Relaxed structures from a DFT study of the aqueous equilibrium [Ce(C2H3O2)(H2O)7]²⁺ ⇌ [Ce(C2H3O2)(OH)(H2O)5]⁺ + H2O + H⁺; ligand, in any protonation state: acetate

They can include metastable forms and fragments. Learned potentials proposed many of the starting structures.

A dissolved species (2 C, 1 Ce, 12 H and 7 O atoms, charge +1, doublet), relaxed in B3LYP-D4 in a continuum of water:
22
pbc="F F F"
Ce 0.219 0.445 -0.462
O -1.5 0.554 1.42
C -2.023 -0.569 1.133
C -3.196 -1.082 1.928
O -1.578 -1.25 0.155
H -4.12 -0.785 1.402
H -3.179 -2.179 1.985
H -3.216 -0.643 2.935
O 0.965 2.491 0.946
O 1.973 -0.859 1
O 0.734 -1.674 -1.871
O -0.831 1.489 -2.07
O 2.473 1.039 -1.631
H 0.807 2.445 1.903
H 1.883 2.789 0.85
H 2.457 -1.575 0.559
H 2.652 -0.335 1.453
H -0.006 -2.3 -1.939
H 1.028 -1.528 -2.784
H -1.208 1.921 -2.844
H 3.222 0.442 -1.475
H 2.443 1.164 -2.593

A dissolved species (2 C, 1 Ce, 16 H and 9 O atoms, charge +1, doublet), relaxed in B3LYP-D4 in a continuum of water:
28
pbc="F F F"
Ce -0.297 -0.338 0.298
O 0.661 2.046 0.134
C 1.171 1.88 -1.019
C 1.817 3.043 -1.727
O 1.104 0.747 -1.589
H 2.24 3.756 -1.006
H 2.588 2.7 -2.429
H 1.035 3.566 -2.305
O -1.952 0.44 -1.576
O 0.368 0.461 2.697
O -2.325 -2.191 0.278
O 0.141 -2.058 -1.616
O -0.004 -2.379 1.519
O -2.33 0.812 1.439
O 2.247 -1.166 0.763
H -2.737 0.929 -1.281
H -1.506 1.032 -2.203
H 0.707 1.37 2.675
H 1.082 -0.065 3.091
H -1.597 -2.611 0.81
H -2.348 -2.679 -0.559
H 0.363 -2.95 -1.305
H 0.887 -1.791 -2.177
H -0.107 -2.337 2.481
H -3.2 0.561 1.089
H -2.387 0.661 2.396
H 1.713 -1.905 1.15
H 2.668 -1.535 -0.028

A dissolved species (2 C, 1 Ce, 10 H and 6 O atoms, charge +1, doublet), relaxed in B3LYP-D4 in a continuum of water:
19
pbc="F F F"
Ce 0.412 -0.52 -0.263
O -0.319 1.888 0.148
C -1.495 1.564 0.503
C -2.478 2.624 0.927
O -1.834 0.337 0.532
H -2.409 2.733 2.022
H -2.237 3.592 0.469
H -3.506 2.323 0.682
O 0.232 -0.574 -2.447
O 2.605 0.88 -0.236
O 2.253 -2.069 0.691
O -0.82 -2.724 0.284
H 3.172 -1.947 0.403
H -1.778 -2.724 0.124
H 3.36 0.505 -0.716
H 0.729 -1.096 -3.093
H 2.508 1.782 -0.579
H 2.1 -3.028 0.67
H -0.493 -3.544 -0.119

A dissolved species (2 C, 1 Ce, 16 H and 9 O atoms, charge +1, doublet), relaxed in B3LYP-D4 in a continuum of water:
28
pbc="F F F"
Ce -0.084 -1.022 0.259
O 0.33 1.481 -0.13
C -0.083 2.269 -1.038
C 0.394 3.704 -1.01
O -0.848 1.891 -1.976
H 1.36 3.75 -1.54
H -0.311 4.368 -1.527
H 0.559 4.044 0.022
O -1.629 -0.371 2.264
O 0.717 -2.612 2.18
O 1.503 0.299 2.049
O -2.366 0.026 -0.596
O 2.313 -1.745 -0.436
O -1.121 -2.929 -0.292
O 0.153 -0.654 -2.322
H -2.36 0.178 1.939
H -1.201 0.156 2.957
H 0.862 -2.184 3.039
H 0.106 -3.344 2.36
H 2.438 0.043 2.062
H 1.47 1.125 1.53
H -2.011 0.722 -1.199
H -2.866 -0.579 -1.164
H 2.723 -2.423 0.125
H 2.409 -2.071 -1.345
H -1.793 -3.117 -0.961
H -0.258 0.241 -2.406
H -0.406 -1.249 -2.844

A dissolved species (2 C, 1 Ce, 16 H and 9 O atoms, charge +1, doublet), relaxed in B3LYP-D4 in a continuum of water:
28
pbc="F F F"
Ce 0.811 -0.635 0.174
O -1.449 1.36 -2.071
C -1.968 1.3 -0.913
C -3.321 1.937 -0.684
O -1.415 0.694 0.055
H -3.458 2.211 0.37
H -3.462 2.812 -1.333
H -4.093 1.194 -0.948
O -0.947 -2.5 0.621
O 1.215 1.44 -1.34
O -0.367 -1.174 -2.106
O 2.893 0.622 1.186
O -0.022 0.678 2.404
O 1.54 -1.996 2.314
O 2.346 -1.951 -0.781
H 2.379 -2.447 -1.61
H -0.77 1.098 1.941
H 3.74 0.22 0.935
H 0.333 1.519 -1.778
H -1.843 -2.311 0.3
H -0.769 -0.297 -2.317
H 1.695 -1.456 3.105
H 1.86 1.328 -2.055
H 2.355 -2.508 2.194
H 0.544 1.407 2.701
H -1.055 -2.741 1.555
H 2.964 1.547 0.901
H 0.262 -1.352 -2.821

A dissolved species (2 C, 1 Ce, 10 H and 6 O atoms, charge +1, doublet), relaxed in B3LYP-D4 in a continuum of water:
19
pbc="F F F"
Ce -0.858 -0.124 -0.053
O 1.717 0.099 -0.098
C 1.711 1.075 0.713
C 3.005 1.717 1.143
O 0.607 1.537 1.153
H 3.859 1.051 0.966
H 2.956 2.01 2.201
H 3.147 2.636 0.549
O -0.501 0.541 -2.501
O -1.392 -1.477 2.058
O -1.021 -2.47 -1.113
O -2.794 0.866 -0.2
H -1.251 0.506 -3.115
H 0.25 0.158 -2.984
H -2.303 -1.787 2.188
H -0.826 -2.235 2.277
H -1.657 -3.095 -0.727
H -1.162 -2.518 -2.072
H -3.488 1.511 -0.383

A dissolved species with 12 outer waters (2 C, 1 Ce, 38 H and 20 O atoms, charge +1, doublet), relaxed in B3LYP-D4 in a continuum of water:
61
pbc="F F F"
Ce 0.172 0.612 0.98
O -2.461 0.257 1.074
C -2.723 1.475 1.313
C -4.151 1.948 1.374
O -1.775 2.298 1.526
H -4.46 1.957 2.433
H -4.237 2.975 0.992
H -4.817 1.272 0.823
O 1.41 2.807 0.41
O -0.439 1.265 -1.419
O 1.008 1.699 3.22
O 2.34 -0.269 0.828
O -0.133 -1.036 2.949
O -0.423 -1.56 -0.292
H 3.009 0.333 0.463
H 0.872 3.318 -0.236
H 0.429 -1.957 -0.593
H -0.536 -1.875 2.617
H 1.633 2.42 3.039
H -1.13 0.709 -1.851
H -0.633 2.222 -1.543
H -0.951 -1.331 -1.093
H 0.788 -1.29 3.185
H 2.228 2.539 -0.078
H 1.491 1.083 3.793
O 1.73 -2.049 -3.225
H 1.922 -2.328 -2.294
H 2.424 -2.449 -3.77
O -0.435 3.98 -1.327
H -1.027 4.424 -0.665
H -0.278 4.62 -2.035
O -4.04 -1.23 -0.586
H -4.066 -2.139 -0.252
H -3.528 -0.721 0.092
O 3.557 1.773 -0.955
H 4.222 2.349 -1.36
H 3.052 1.366 -1.707
O 2.536 -1.736 2.977
H 3.286 -1.551 3.561
H 2.617 -1.12 2.181
O 1.908 0.73 -2.838
H 1.063 0.911 -2.367
H 1.898 -0.239 -3.005
O -0.852 -2.448 -4.124
H -1.09 -3.381 -4.011
H 0.079 -2.378 -3.799
O 2.141 -2.475 -0.597
H 2.307 -1.629 -0.072
H 2.076 -3.183 0.079
O -0.978 -3.371 1.722
H -0.95 -2.823 0.907
H -0.076 -3.759 1.761
O -2.023 -0.695 -2.382
H -2.831 -1.005 -1.912
H -1.753 -1.371 -3.049
O 1.757 -4.037 1.722
H 2.198 -4.851 2.007
H 2.134 -3.311 2.279
O -2 4.858 0.701
H -1.524 5.441 1.312
H -1.964 3.958 1.116

A dissolved species with 12 outer waters (2 C, 1 Ce, 38 H and 20 O atoms, charge +1, doublet), relaxed in B3LYP-D4 in a continuum of water:
61
pbc="F F F"
Ce -0.042 -0.035 -0.077
O -2.664 -0.148 0.456
C -2.779 1.115 0.574
C -4.036 1.711 1.145
O -1.812 1.867 0.245
H -3.878 1.855 2.227
H -4.239 2.695 0.701
H -4.891 1.037 1.007
O 0.988 2.003 -1.366
O -0.995 -0.136 -2.497
O 1.007 1.48 1.787
O 2.181 -0.792 -0.215
O -0.195 -1.218 2.195
O -0.795 -2.424 -0.607
H 2.338 -1.753 -0.192
H 1.217 2.753 -0.77
H -0.182 -3.026 -1.09
H -0.972 -1.819 2.18
H 1.253 2.358 1.412
H -1.903 -0.526 -2.463
H -1.087 0.768 -2.885
H -1.235 -2.924 0.101
H 0.597 -1.783 2.385
H 1.821 1.657 -1.766
H 1.853 1.04 2.042
O 1.08 -3.668 -2.14
H 0.895 -4.426 -2.713
H 1.193 -2.879 -2.74
O 2.115 -2.624 2.644
H 2.277 -3.057 1.777
H 2.652 -1.803 2.602
O 2.956 0.397 -2.378
H 3.915 0.509 -2.448
H 2.78 -0.115 -1.518
O -1.268 4.196 1.56
H -1.121 3.76 2.428
H -1.58 3.442 1.004
O 3.204 -0.105 2.077
H 4.12 0.205 2.02
H 2.918 -0.349 1.134
O -0.925 2.486 -3.255
H -0.536 2.666 -4.124
H -0.165 2.48 -2.625
O 1.209 -1.418 -3.628
H 1.924 -0.821 -3.314
H 0.385 -0.988 -3.303
O 1.24 3.925 0.563
H 1.855 4.647 0.757
H 0.351 4.192 0.919
O -2.545 -2.59 1.68
H -3.197 -2.888 2.331
H -2.871 -1.73 1.336
O -3.528 -1.086 -2.028
H -3.364 -0.857 -1.087
H -3.576 -2.054 -2.044
O -0.683 2.477 3.738
H -1.434 1.877 3.862
H -0.081 2.006 3.115
O 2.616 -3.747 0.11
H 3.526 -4.001 -0.104
H 2.113 -3.811 -0.737

A dissolved species with 12 outer waters (2 C, 1 Ce, 40 H and 21 O atoms, charge +1, doublet), relaxed in B3LYP-D4 in a continuum of water:
64
pbc="F F F"
Ce -0.036 0.049 -0.231
O 0.453 -2.392 0.783
C 1.701 -2.196 0.894
C 2.567 -3.185 1.629
O 2.218 -1.138 0.42
H 3.555 -3.262 1.154
H 2.089 -4.171 1.687
H 2.716 -2.806 2.654
O 1.798 0.286 -2.078
O -2.303 -1.063 0.409
O 1.246 2.318 0.251
O -1.097 1.351 -1.931
O -1.701 1.902 1.002
O 0.32 0.075 2.409
O -0.441 -1.761 -2.014
H 2.545 0.842 -1.765
H 1.441 0.728 -2.879
H -3.089 -0.483 0.291
H -2.483 -1.909 -0.069
H 0.707 3.002 -0.206
H 2.143 2.318 -0.164
H -2.015 1.086 -2.132
H -1.488 2.734 0.523
H -1.452 2.052 1.927
H -0.495 -0.279 2.832
H 0.494 0.96 2.789
H -0.575 -1.554 -2.971
H -1.13 -2.415 -1.77
O -2.386 -3.426 -0.925
H -1.951 -4.028 -0.266
H -3.145 -3.903 -1.29
O -4.136 0.978 0.23
H -4.875 1.08 0.848
H -3.369 1.466 0.617
O -0.894 -4.696 0.938
H -1.315 -4.768 1.808
H -0.333 -3.876 0.986
O 0.244 1.308 -4.103
H 0.234 2.154 -4.572
H -0.352 1.41 -3.271
O -0.821 3.681 -0.873
H -1.001 2.839 -1.419
H -1.109 4.444 -1.392
O -3.845 0.485 -2.483
H -3.762 -0.478 -2.55
H -4.07 0.648 -1.541
O -0.685 -1.165 -4.687
H -1.605 -1.122 -4.989
H -0.385 -0.223 -4.638
O 1.352 2.593 2.929
H 1.022 3.44 3.262
H 1.321 2.647 1.939
O 3.838 1.554 3.496
H 2.948 1.96 3.357
H 3.722 0.945 4.241
O 3.697 1.867 -0.821
H 4.108 1.315 -0.097
H 4.381 2.474 -1.14
O 4.458 0.209 1.143
H 4.241 0.657 1.995
H 3.683 -0.375 0.953
O -1.989 -1.227 3.14
H -2.202 -1.231 2.176
H -2.709 -0.728 3.554

A dissolved species with 12 outer waters (2 C, 1 Ce, 40 H and 21 O atoms, charge +1, doublet), relaxed in B3LYP-D4 in a continuum of water:
64
pbc="F F F"
Ce 0.975 0.121 -0.345
O 1.551 -2.107 0.891
C 2.448 -1.647 1.66
C 3.117 -2.537 2.671
O 2.802 -0.427 1.557
H 4.078 -2.871 2.245
H 2.505 -3.421 2.891
H 3.336 -1.977 3.591
O 3.143 -0.363 -1.683
O -1.378 -0.669 0.136
O 2.379 2.278 0.037
O -0.078 1.708 -1.706
O -1.537 2.801 0.248
O 0.01 1.215 1.835
O 0.302 -1.376 -2.317
H 3.891 0.053 -1.193
H 3.177 -0.003 -2.582
H -1.642 -0.651 1.078
H -1.901 -1.404 -0.257
H 2.179 2.966 -0.638
H 3.333 2.079 -0.018
H -0.656 1.339 -2.398
H -1.034 2.404 -0.525
H -1.362 3.766 0.17
H -0.525 1.956 1.456
H 0.741 1.584 2.385
H -0.443 -0.931 -2.79
H -0.021 -2.286 -2.111
O -2.439 -3.224 1.938
H -2.175 -2.367 2.328
H -2.783 -2.993 1.051
O -1.724 0.07 -3.471
H -2.592 -0.082 -3.021
H -1.906 0.036 -4.422
O -0.072 -4.289 0.879
H 0.58 -3.553 0.972
H -0.885 -3.955 1.325
O 2.272 1.605 3.342
H 2.831 2.36 3.102
H 2.608 0.86 2.793
O 1.173 3.961 -1.779
H 1.508 4.213 -2.652
H 0.646 3.1 -1.903
O -4.001 -0.356 -2.023
H -4.852 -0.277 -2.481
H -4.006 0.349 -1.322
O -0.663 5.407 -0.329
H -0.198 5.852 0.395
H 0.05 4.996 -0.877
O -1.703 -0.6 2.94
H -1.048 0.109 2.727
H -2.483 -0.134 3.277
O -3.049 -2.652 -0.797
H -2.38 -3.117 -1.344
H -3.476 -1.963 -1.355
O 4.788 0.804 0.158
H 5.733 0.716 0.355
H 4.306 0.284 0.838
O -3.952 1.543 -0.063
H -4.65 2.207 -0.162
H -3.114 2.062 0.043
O -0.728 -3.85 -1.706
H -0.46 -4.104 -0.779
H -0.544 -4.62 -2.264
